Relaxed crystal structures

CaCrTeO6 (P-31c), relaxed in r2SCAN:
{"group": "P-31c", "cell": {"a": 5.083, "c": 10.082}, "sites": [["Ca", "2b", 0, 0, 0], ["Cr", "2c", "1/3", "2/3", 0.25], ["Te", "2d", "2/3", "1/3", 0.25], ["O", "12i", -0.0021, 0.373, 0.6444]]}

Cr2(TeO3)3 (P63/m), relaxed in r2SCAN:
{"group": "P6_3/m", "cell": {"a": 9.07, "c": 7.542}, "sites": [["Cr", "4f", "1/3", "2/3", 0.0711], ["Te", "6h", 0.5554, 0.0456, 0.25], ["O", "6h", 0.3399, 0.8369, 0.25], ["O", "12i", 0.4933, 0.1484, 0.0692]]}

Cr2O2(TeO3) (P-1), relaxed in r2SCAN:
{"group": "P-1", "cell": {"a": 4.996, "b": 7.69, "c": 6.576, "alpha": 59.92, "beta": 86.83, "gamma": 109.06}, "sites": [["Cr", "2i", 0.2032, 0.405, -0.0039], ["Cr", "2i", 0.4001, 0.8017, -0.0045], ["Te", "2i", 0.8741, 0.8088, 0.3797], ["O", "2i", 0.2621, 0.8973, 0.2028], ["O", "2i", 0.8662, 0.095, 0.2107], ["O", "2i", 0.6593, 0.6953, 0.21], ["O", "2i", 0.4751, 0.3051, 0.184], ["O", "2i", 0.0826, 0.5146, 0.1807]]}

Cr2(TeO3)3 (P-3c1), relaxed in r2SCAN:
{"group": "P-3c1", "cell": {"a": 8.647, "c": 13.802}, "sites": [["Cr", "2a", 0, 0, 0.25], ["Cr", "6f", 0.3452, 0, 0.25], ["Te", "12g", 0.329, 0.3348, 0.3943], ["O", "12g", 0.2213, 0.106, 0.3284], ["O", "12g", 0.5517, 0.4518, 0.3372], ["O", "12g", 0.2057, 0.4344, 0.3391]]}

CrTe7O16 (P1), relaxed in r2SCAN:
{"group": "P1", "cell": {"a": 9.542, "b": 9.635, "c": 9.681, "alpha": 109.53, "beta": 108.43, "gamma": 109.42}, "sites": [["Cr", "1a", 0.4887, -0.0085, 0.4904], ["Cr", "1a", -0.005, 0.5033, 0.5009], ["Te", "1a", 0.0154, -0.0004, 0.0036], ["Te", "1a", 0.5032, 0.5014, 0.0033], ["Te", "1a", 0.2544, 0.4615, 0.223], ["Te", "1a", 0.2267, 0.2727, 0.4676], ["Te", "1a", 0.4857, 0.1999, 0.2529], ["Te", "1a", 0.7638, 0.5282, 0.8033], ["Te", "1a", 0.7844, 0.7459, 0.552], ["Te", "1a", 0.528, 0.7946, 0.7373], ["Te", "1a", 0.7708, 0.0553, 0.3208], ["Te", "1a", 0.2908, 0.7463, 0.043], ["Te", "1a", 0.0452, 0.3093, 0.7563], ["Te", "1a", 0.227, 0.95, 0.68], ["Te", "1a", 0.6857, 0.2146, 0.9354], ["Te", "1a", 0.9595, 0.6974, 0.2534], ["O", "1a", 0.7393, 0.9981, 0.8871], ["O", "1a", 0.9613, 0.7385, 0.95], ["O", "1a", 0.9776, 0.9321, 0.7602], ["O", "1a", 0.2467, 0.0396, 0.0677], ["O", "1a", 0.0846, 0.2423, 0.0423], ["O", "1a", 0.0651, 0.0791, 0.2592], ["O", "1a", 0.4949, 0.8099, 0.5442], ["O", "1a", 0.4702, 0.1643, 0.425], ["O", "1a", 0.2837, 0.9559, 0.5116], ["O", "1a", 0.7001, 0.0273, 0.4724], ["O", "1a", 0.6459, 0.1869, 0.7245], ["O", "1a", 0.3307, 0.8014, 0.2589], ["O", "1a", 0.9572, 0.5246, 0.2969], ["O", "1a", 0.0344, 0.4755, 0.7041], ["O", "1a", 0.1868, 0.7341, 0.6476], ["O", "1a", 0.7948, 0.2698, 0.3604], ["O", "1a", 0.8271, 0.568, 0.5364], ["O", "1a", 0.1546, 0.4289, 0.4522], ["O", "1a", 0.7243, 0.6494, 0.1957], ["O", "1a", 0.2788, 0.3595, 0.8079], ["O", "1a", 0.5856, 0.5518, 0.8572], ["O", "1a", 0.4326, 0.4694, 0.163], ["O", "1a", 0.5166, 0.3, 0.9556], ["O", "1a", 0.4795, 0.7013, 0.0469], ["O", "1a", 0.3534, 0.3605, 0.3475], ["O", "1a", 0.6726, 0.6829, 0.6867], ["O", "1a", 0.5131, -0.0007, 0.1601], ["O", "1a", 0.4705, -0.0014, 0.83], ["O", "1a", 0.0166, 0.1764, 0.5199], ["O", "1a", -0.0196, 0.8303, 0.478], ["O", "1a", 0.164, 0.5078, 0], ["O", "1a", 0.8342, 0.4852, -0.0091]]}

CaCr6Te13O36 (P3), relaxed in r2SCAN:
{"group": "P3", "cell": {"a": 9.307, "c": 15.451}, "sites": [["Ca", "1b", "1/3", "2/3", 0.0956], ["Te", "1b", "1/3", "2/3", 0.8929], ["Cr", "1b", "1/3", "2/3", 0.412], ["Cr", "1b", "1/3", "2/3", 0.5842], ["Cr", "1c", "2/3", "1/3", 0.1656], ["Cr", "1c", "2/3", "1/3", 0.3454], ["Cr", "1c", "2/3", "1/3", 0.6568], ["Cr", "1c", "2/3", "1/3", 0.839], ["Te", "3d", 0.5592, 0.0633, 0.0015], ["Te", "3d", 0.5523, 0.0387, 0.4957], ["Te", "3d", 0.4538, 0.9623, 0.2564], ["Te", "3d", 0.4513, 0.968, 0.7287], ["O", "3d", 0.3545, 0.866, 0.9956], ["O", "3d", 0.3407, 0.8355, 0.5], ["O", "3d", 0.6598, 0.1707, 0.2593], ["O", "3d", 0.6603, 0.167, 0.7433], ["O", "3d", 0.5, 0.1596, 0.0929], ["O", "3d", 0.5024, 0.1606, 0.9089], ["O", "3d", 0.4944, 0.1542, 0.417], ["O", "3d", 0.5022, 0.1356, 0.5935], ["O", "3d", 0.5259, 0.8727, 0.1735], ["O", "3d", 0.4992, 0.859, 0.8217], ["O", "3d", 0.5021, 0.8606, 0.351], ["O", "3d", 0.5086, 0.8508, 0.65]]}

Cr2Te4O11 (P21), relaxed in r2SCAN:
{"group": "P2_1", "cell": {"a": 7.027, "b": 7.585, "c": 9.762, "beta": 99.67}, "sites": [["Cr", "2a", 0.3151, 0.5017, 0.135], ["Cr", "2a", 0.6775, 0.4977, 0.3656], ["Te", "2a", 0.1445, 0.8621, 0.926], ["Te", "2a", 0.8605, 0.1401, 0.5722], ["Te", "2a", 0.654, 0.8715, 0.1697], ["Te", "2a", 0.3093, 0.147, 0.3384], ["O", "2a", 0.4415, 0.9958, 0.227], ["O", "2a", 0.5572, 0.6433, 0.2026], ["O", "2a", 0.4347, 0.3595, 0.2988], ["O", "2a", 0.2077, 0.6237, 0.9624], ["O", "2a", 0.7962, 0.3782, 0.5379], ["O", "2a", 0.1237, 0.315, 0.0983], ["O", "2a", 0.8704, 0.6845, 0.407], ["O", "2a", 0.1536, 0.6445, 0.2384], ["O", "2a", 0.8335, 0.3505, 0.2625], ["O", "2a", 0.4646, 0.3683, 0.0147], ["O", "2a", 0.5287, 0.6245, 0.4908]]}
